Relaxed surfaces of ZnOH2 (P213)

Miller indices refer to the conventional cell with roughly a = 5.2 Å. A slab's termination, or an adsorbate's site, needn't be the most stable one. Unless it was free, the lattice is the bulk crystal's, which may come from another functional.

A (100) slab (16 H, 8 O and 8 Zn atoms), relaxed in r2SCAN:
32
Lattice="5.303 0 0 0 5.303 0 0 0 25.8575" pbc="T T F"
H 4.453 4.42 7.199
H 4.975 2.61 7.693
Zn 4.679 0.17 8.289
O 5.253 1.997 8.386
H 3.297 0.519 9.453
O 0.533 4.697 9.912
Zn 5.26 2.772 10.135
H 2.776 2.463 10.191
Zn 2.441 4.942 10.458
H 0.098 5.078 10.698
O 3.263 3.085 10.754
H 0.699 1.994 11.249
O 2.239 0.456 12.32
H 4.749 4.722 12.288
Zn 2.992 2.333 12.649
H 0.145 2.731 12.947
H 2.797 5.223 12.91
Zn 0.341 0.319 13.208
O 4.89 2.195 13.537
H 2.097 3.232 13.569
H 3.351 0.657 14.609
O 0.612 4.87 15.103
H 2.749 2.877 15.159
Zn 5.093 3.013 15.4
H 0.125 0.188 15.666
Zn 2.608 5.183 15.723
O 3.184 3.257 15.946
H 0.645 2.132 16.405
O 2.601 0.655 17.472
Zn 2.028 2.482 17.569
H 2.323 0.041 18.164
H 1.802 3.535 18.659

A (110) slab (24 H, 12 O and 12 Zn atoms), relaxed in r2SCAN with the first 16 atoms held:
48
Lattice="5.303 0 0 0 7.4995 0 0 0 24.7917" pbc="T T F"
O 0.522 5.625 10.72
Zn 2.895 1.875 11.114
O 4.781 1.136 11.458
H 0.039 1.93 11.458
Zn 2.408 5.28 11.458
H 5.264 5.625 11.513
H 3.307 6.552 11.458
H 1.996 1.875 12.386
H 4.647 3.75 12.406
H 2.613 0 13.278
Zn 5.059 0.344 13.333
H 2.69 3.695 13.333
O 2.129 4.488 13.333
H 0.656 6.572 13.333
Zn 0.244 3.75 13.678
O 3.174 0 14.072
H 3.155 7.114 6.426
H 1.457 0.366 6.529
O 0.697 0.795 6.949
H 0.524 4.931 7.235
Zn 4.462 7.102 7.248
H 2.433 3.309 7.752
O 5.284 5.38 7.89
Zn 1.389 2.19 8.04
H 4.234 0.048 8.95
H 0.181 2.715 9.217
H 2.602 0.277 9.252
H 2.662 3.705 9.389
Zn 4.994 4.245 9.414
O 1.936 0.871 9.641
Zn 0.19 7.46 9.942
O 3.139 3.79 10.247
O 0.487 1.834 14.545
Zn 2.842 5.664 14.849
O 4.588 4.754 15.15
Zn 2.343 1.38 15.377
H 0.011 1.92 15.403
H 5.253 5.347 15.539
H 2.833 2.909 15.575
H 1.583 5.577 15.842
Zn 4.041 3.435 16.752
O 2.632 0.244 16.902
H 5.084 2.316 17.04
Zn 1.811 6.023 17.543
H 3.175 0.693 17.557
O 3.348 4.83 17.842
H 4.109 5.259 18.263
H 0.503 6.01 18.365

A (201) slab (40 H, 20 O and 20 Zn atoms), relaxed in r2SCAN:
80
Lattice="5.303 0 0 0 11.8578 0 0 0 28.7432" pbc="T T F"
H 4.281 2.061 7.03
Zn 4.564 2.577 8.424
H 2.646 10.721 9.024
H 4.859 4.997 9.094
H 0.52 10.122 9.052
O 5.064 4.119 9.443
H 4.558 6.786 9.369
O 0.442 1.267 9.671
H 3.226 2.3 9.75
H 2.765 7.413 9.767
O 3.057 11.082 9.822
Zn 5.071 11.254 9.762
Zn 2.364 1.068 10.198
O 2.101 7.999 10.153
Zn 0.313 7.299 10.386
H 0.197 1.742 10.49
Zn 2.894 9.388 11.197
H 2.711 3.634 11.296
Zn 5.17 4.041 11.379
H 0.101 9.535 11.505
O 4.815 8.778 11.648
H 4.911 11.46 11.557
H 0.615 2.739 11.844
O 0.695 5.795 11.89
O 3.215 3.9 12.08
O 2.215 0.82 12.257
H 2.749 0.028 12.444
H 2.185 10.03 12.422
H 0.123 6.136 12.599
H 3.545 6.842 12.618
Zn 2.505 5.698 12.762
Zn 0.385 0.12 12.876
Zn 2.952 2.344 13.423
H 0.073 2.384 13.657
Zn 4.963 8.542 13.677
O 4.82 1.623 13.905
H 2.506 8.261 13.873
H 4.716 4.39 14.103
H 0.637 7.411 14.124
O 0.457 10.418 14.166
H 2.064 2.725 14.64
O 3.108 8.555 14.577
H 3.288 11.561 14.619
O 2.169 5.491 14.839
H 5.158 10.711 14.87
H 2.725 4.731 15.086
Zn 2.311 10.431 15.066
Zn 0.301 4.77 15.32
Zn 3.037 6.995 15.867
Zn 5.156 1.417 15.981
H 0.893 0.273 16.125
H 2.774 0.978 16.144
H 0.098 7.087 16.3
H 4.837 8.942 16.321
O 4.867 6.295 16.486
O 0.563 3.215 16.663
O 3.346 1.32 16.853
H 3.266 4.376 16.899
O 2.164 10.194 17.095
H 2.26 7.513 17.186
H 2.752 9.438 17.238
Zn 2.519 3.074 17.364
H 0.059 3.481 17.448
Zn 0.243 9.584 17.546
H 2.849 5.373 18.253
Zn 2.965 11.673 18.357
Zn 5.015 6.047 18.545
O 4.752 10.974 18.59
O 0.405 7.89 18.922
H 0.574 4.815 18.993
Zn 2.42 7.719 18.981
H 0.114 11.559 18.976
O 3.093 5.847 19.072
O 2.412 2.996 19.301
H 1.906 0.329 19.374
H 2.207 2.118 19.649
H 5.298 8.251 19.719
H 3.172 8.851 19.691
Zn 1.913 4.538 20.319
H 1.629 5.054 21.713

A (210) slab (40 H, 20 O and 20 Zn atoms), relaxed in r2SCAN with the first 30 atoms held:
80
Lattice="5.303 0 0 0 11.8578 0 0 0 26.3843" pbc="T T F"
Zn 0.244 9.377 11.147
O 2.129 10.187 11.054
O 0.522 7.348 11.306
H 0.656 0.306 11.713
H 1.996 3.264 11.7
Zn 2.408 6.788 11.897
H 2.613 1.203 11.954
Zn 5.059 1.513 12.115
H 5.264 7.097 12.059
H 4.647 5.036 12.312
H 3.307 7.994 12.3
O 3.174 0.952 12.707
Zn 2.895 10.781 12.865
O 4.781 9.971 12.959
H 2.69 4.691 13.175
H 0.039 10.724 13.21
O 2.129 5.444 13.426
Zn 0.244 4.634 13.519
O 0.522 2.605 13.677
H 0.656 7.421 14.085
H 1.996 10.379 14.072
Zn 2.408 2.045 14.269
H 2.613 8.318 14.326
H 5.264 2.354 14.43
Zn 5.059 8.627 14.487
H 4.647 0.293 14.684
H 3.307 3.251 14.671
O 3.174 8.067 15.079
Zn 2.895 6.038 15.237
O 4.781 5.228 15.33
H 0.656 11.441 6.029
H 2.815 10.805 7.139
Zn 5.122 0.034 7.238
H 4.674 1.792 7.538
O 3.485 10.822 7.838
H 2.712 2.577 8.143
H 0.533 7.898 8.132
O 4.938 7.568 8.274
Zn 3.64 8.911 8.649
Zn 0.327 2.197 8.815
O 2.094 2.968 8.769
H 2.177 8.411 8.889
O 0.81 0.133 9.034
H 0.682 4.979 9.466
H 2.511 5.889 9.569
Zn 2.633 11.611 9.588
Zn 5.061 6.202 9.68
H 0.215 11.764 9.766
H 4.534 9.75 9.97
H 3.711 0.681 10.166
O 3.149 5.711 10.279
O 4.785 2.854 10.522
Zn 2.867 3.624 10.454
H 0.021 3.636 10.736
H 2.654 9.391 10.878
H 0.003 6.024 15.507
H 2.672 11.779 15.648
O 2.133 0.703 15.862
Zn 0.216 11.791 15.93
O 0.497 9.704 16.105
H 1.06 2.876 16.218
H 1.882 5.665 16.414
H 2.867 3.651 16.618
Zn 2.409 9.213 16.705
Zn 5.284 3.805 16.796
H 5.163 9.527 16.815
H 3.334 10.436 16.918
O 3.461 3.424 17.35
H 4.828 7.004 17.495
O 4.745 0.589 17.615
Zn 2.978 1.36 17.57
Zn 0.989 6.504 17.736
O 2.287 7.847 18.11
H 0.061 0.98 18.241
H 3.184 7.517 18.253
O 0.834 4.593 18.546
H 2.023 1.765 18.846
Zn 2.471 3.523 19.146
H 0.164 4.61 19.245
H 3.307 3.975 20.355
